Relaxed structures from a DFT study of anatase TiO2 with 1 Er for Ti and 1 interstitial H in 8 formula units; lowest arrangement found, stress-free

They can include metastable forms, forms that only their symmetry keeps from distorting, and reference structures, such as a clean host or a free molecule. Many lattices were held, and may come from another functional. Learned potentials proposed many of the starting structures, and made any amorphous part.

A crystal, started in the anatase structure (1 Er, 1 H, 16 O and 7 Ti atoms), loosely relaxed in PBEsol with the lattice free:
25
Lattice="3.8014 3.7829 -0.0146 3.8039 -3.7853 -0.025 0.0492 -0.0121 -9.9634" pbc="T T T"
O 3.936 -1.922 -9.756
O 3.979 1.859 -9.688
O 7.496 -0.126 -8.18
O 3.672 0.053 -8.19
Ti 3.81 1.845 -7.716
Er 3.8 -1.917 -7.488
O 2.113 1.869 -6.817
O 5.468 1.858 -6.849
O 3.799 -1.447 -5.242
H 3.802 -0.458 -5.097
O 3.807 1.404 -4.919
Ti 2.05 1.866 -4.87
Ti 5.565 1.865 -4.861
O 1.606 -0.031 -4.524
O 6.01 -0.033 -4.545
O 1.968 -1.916 -2.907
O 5.661 -1.918 -2.927
Ti 1.895 -0.024 -2.493
Ti 5.743 -0.04 -2.513
O 3.819 0.013 -2.173
O 3.818 3.696 -2.104
O 1.932 0 -0.558
O 5.733 -0.026 -0.575
Ti 3.825 -0.036 -0.17
Ti 0.023 0.007 -0.114

A crystal, started in the anatase structure (1 Er, 1 H, 16 O and 7 Ti atoms), relaxed in PBEsol with the lattice free:
25
Lattice="3.7689 3.8068 -0.023 3.7705 -3.8085 0.0017 0.0283 0.0303 -10.0103" pbc="T T T"
Er 3.78 3.771 -9.992
Ti 3.773 -0.024 -9.738
O 3.847 -1.848 -9.289
O 3.851 1.789 -9.289
O 3.67 -0.023 -7.764
O 7.468 -0.028 -7.703
Ti 3.735 -1.973 -7.364
Ti 3.733 1.879 -7.352
O 5.617 -1.923 -6.923
O 5.612 1.868 -6.934
O 3.737 -1.818 -5.367
O 3.736 1.83 -5.324
Ti 5.604 -1.894 -4.977
Ti 5.64 1.902 -4.991
O 1.757 -0.003 -4.552
O 5.719 -0.002 -4.564
O 5.375 -1.871 -2.951
O 2.121 -1.872 -2.94
Ti 1.838 -0.08 -2.607
Ti 5.659 -0.08 -2.599
O 3.746 0.529 -2.584
H 3.746 1.514 -2.526
O 3.75 3.566 -2.221
O 2.112 -0.079 -0.629
O 5.401 -0.082 -0.648

A crystal, started in the anatase structure (ErTi7HO16), relaxed in r2SCAN+rVV10 with the lattice free:
{"group": "Cm", "cell": {"a": 7.629, "b": 7.548, "c": 9.994, "beta": 90.29}, "sites": [["Er", "2a", 0.497, 0.5, 0.0042], ["H", "2a", 0.1975, 0.5, 0.7483], ["O", "2a", 0.0704, 0.5, 0.7416], ["O", "2a", 0.2371, 0.5, 0.0733], ["O", "2a", 0.242, 0.5, 0.4704], ["O", "2a", 0.2592, 0, 0.072], ["O", "2a", 0.2655, 0, 0.4647], ["O", "2a", 0.4719, 0.5, 0.7802], ["O", "2a", 0.4989, 0.5, 0.2341], ["O", "2a", 0.4992, 0, 0.2263], ["O", "4b", 0.0026, 0.2357, 0.5453], ["O", "4b", 0.2489, 0.2503, 0.309], ["O", "4b", 0.2578, 0.216, 0.7065], ["O", "4b", 0.4954, 0.2179, 0.9374], ["Ti", "2a", 0.2442, 0, 0.2649], ["Ti", "2a", 0.2501, 0.5, 0.2675], ["Ti", "2a", 0.4987, 0, 0.0285], ["Ti", "4b", 0.253, 0.2474, 0.5037], ["Ti", "4b", 0.493, 0.2541, 0.7409]]}

A crystal, started in the anatase structure (1 Er, 1 H, 16 O and 7 Ti atoms), relaxed in LDA with the lattice free:
25
Lattice="3.7309 3.7528 -0.0403 3.7341 -3.7562 -0.0159 0.0743 0.0297 -9.9643" pbc="T T T"
Er 3.817 3.706 -9.969
Ti 3.804 -0.031 -9.711
O 3.978 -1.828 -9.259
O 3.99 1.753 -9.248
O 3.546 -0.034 -7.768
O 7.339 -0.038 -7.727
Ti 3.698 -1.931 -7.35
Ti 3.696 1.861 -7.334
O 5.556 -1.904 -6.911
O 5.553 1.817 -6.92
O 3.707 -1.787 -5.374
O 3.704 1.804 -5.325
Ti 5.556 -1.878 -4.976
Ti 5.594 1.859 -4.991
O 5.67 -0.008 -4.566
O 1.75 -0.008 -4.537
O 5.303 -1.853 -2.963
O 2.161 -1.853 -2.937
Ti 1.851 -0.064 -2.606
Ti 5.615 -0.067 -2.6
O 3.73 0.576 -2.581
H 3.731 1.569 -2.498
O 3.738 3.457 -2.232
O 5.383 -0.086 -0.684
O 2.123 -0.08 -0.644
